Relaxed crystal structures

Li3Ca2SbO6 (C2/m), relaxed in r2SCAN:
{"group": "C2/m", "cell": {"a": 5.564, "b": 10.055, "c": 5.245, "beta": 108.54}, "sites": [["Li", "2a", 0, 0, 0], ["Li", "4g", 0, 0.3741, 0], ["Ca", "4h", 0, 0.1698, 0.5], ["Sb", "2d", 0, 0.5, 0.5], ["O", "4i", 0.2725, 0, 0.7319], ["O", "8j", 0.2127, 0.3586, 0.7361]]}

LiCaSeI (P63mc), relaxed in r2SCAN:
{"group": "P6_3mc", "cell": {"a": 4.254, "c": 14.837}, "sites": [["Se", "2b", "1/3", "2/3", 0], ["Li", "2a", 0, 0, 0.068], ["I", "2a", 0, 0, 0.2589], ["Ca", "2b", "1/3", "2/3", 0.3943]]}

Li4CaSeI4 (P3m1), relaxed in r2SCAN:
{"group": "P3m1", "cell": {"a": 4.388, "c": 18.651}, "sites": [["Se", "1b", "1/3", "2/3", 0], ["Li", "1a", 0, 0, 0.0568], ["I", "1a", 0, 0, 0.205], ["Li", "1b", "1/3", "2/3", 0.2584], ["I", "1b", "1/3", "2/3", 0.4076], ["Li", "1c", "2/3", "1/3", 0.4615], ["I", "1c", "2/3", "1/3", 0.6107], ["Li", "1a", 0, 0, 0.6645], ["I", "1a", 0, 0, 0.8139], ["Ca", "1c", "2/3", "1/3", 0.9205]]}

Li4CaTeI4 (P3m1), relaxed in r2SCAN:
{"group": "P3m1", "cell": {"a": 4.527, "c": 18.579}, "sites": [["Te", "1b", "1/3", "2/3", 0], ["Li", "1a", 0, 0, 0.0602], ["I", "1a", 0, 0, 0.2096], ["Li", "1b", "1/3", "2/3", 0.2567], ["I", "1b", "1/3", "2/3", 0.4075], ["Li", "1c", "2/3", "1/3", 0.4554], ["I", "1c", "2/3", "1/3", 0.6061], ["Li", "1a", 0, 0, 0.6537], ["I", "1a", 0, 0, 0.8052], ["Ca", "1c", "2/3", "1/3", 0.9084]]}

Li4CaTeI4 (C2/m), relaxed in r2SCAN:
{"group": "C2/m", "cell": {"a": 15.573, "b": 4.54, "c": 11.322, "beta": 122.62}, "sites": [["Te", "2a", 0, 0, 0], ["Ca", "2c", 0, 0, 0.5], ["I", "4i", 0.2066, 0, 0.8084], ["I", "4i", 0.4002, 0, 0.5758], ["Li", "4i", 0.5775, 0, 0.1645], ["Li", "4i", 0.1841, 0, 0.0398]]}

Li3CaTeI3 (Pm), relaxed in r2SCAN:
{"group": "Pm", "cell": {"a": 7.969, "b": 4.544, "c": 7.446, "beta": 88.32}, "sites": [["Te", "1a", 0.8333, 0, 0], ["I", "1b", 0.3113, 0.5, -0.0145], ["Ca", "1b", 0.981, 0.5, 0.2366], ["I", "1a", 0.1461, 0, 0.4764], ["I", "1b", 0.6658, 0.5, 0.5121], ["Li", "1a", 0.8218, 0, 0.6316], ["Li", "1a", 0.1589, 0, 0.8539], ["Li", "1b", 0.6547, 0.5, 0.903]]}

Li3CaAgSeI4 (P3m1), relaxed in r2SCAN:
{"group": "P3m1", "cell": {"a": 4.415, "c": 18.796}, "sites": [["Se", "1b", "1/3", "2/3", 0], ["Li", "1a", 0, 0, 0.0564], ["I", "1a", 0, 0, 0.2032], ["Li", "1b", "1/3", "2/3", 0.2549], ["I", "1b", "1/3", "2/3", 0.4027], ["Ag", "1c", "2/3", "1/3", 0.4675], ["I", "1c", "2/3", "1/3", 0.617], ["Li", "1a", 0, 0, 0.668], ["I", "1a", 0, 0, 0.8164], ["Ca", "1c", "2/3", "1/3", 0.9218]]}

Na4CaTeI4 (I4/mmm), relaxed in r2SCAN:
{"group": "I4/mmm", "cell": {"a": 4.533, "c": 32.387}, "sites": [["Ca", "2a", 0, 0, 0], ["Te", "2b", 0, 0, 0.5], ["I", "4e", 0, 0, 0.1007], ["Na", "4e", 0, 0, 0.201], ["I", "4e", 0, 0, 0.3007], ["Na", "4e", 0, 0, 0.4028]]}

Na4CaSI4 (I4/mmm), relaxed in r2SCAN:
{"group": "I4/mmm", "cell": {"a": 4.366, "c": 32.282}, "sites": [["Na", "4e", 0, 0, 0.2024], ["Na", "4e", 0, 0, 0.4135], ["Ca", "2a", 0, 0, 0], ["S", "2b", 0, 0, 0.5], ["I", "4e", 0, 0, 0.0984], ["I", "4e", 0, 0, 0.3028]]}

Li4CaSeI4 (I4/mmm), relaxed in r2SCAN:
{"group": "I4/mmm", "cell": {"a": 4.18, "c": 31.519}, "sites": [["Ca", "2a", 0, 0, 0], ["Se", "2b", 0, 0, 0.5], ["I", "4e", 0, 0, 0.1], ["Li", "4e", 0, 0, 0.2083], ["I", "4e", 0, 0, 0.3], ["Li", "4e", 0, 0, 0.4165]]}

Li4CaSeI4 (P3m1), relaxed in r2SCAN:
{"group": "P3m1", "cell": {"a": 4.472, "c": 18.094}, "sites": [["Se", "1b", "1/3", "2/3", 0], ["Li", "1a", 0, 0, 0.0438], ["Li", "1b", "1/3", "2/3", 0.1463], ["I", "1a", 0, 0, 0.1946], ["I", "1b", "1/3", "2/3", 0.4032], ["Li", "1c", "2/3", "1/3", 0.4466], ["Li", "1b", "1/3", "2/3", 0.5596], ["I", "1c", "2/3", "1/3", 0.6027], ["I", "1a", 0, 0, 0.811], ["Ca", "1c", "2/3", "1/3", 0.9096]]}
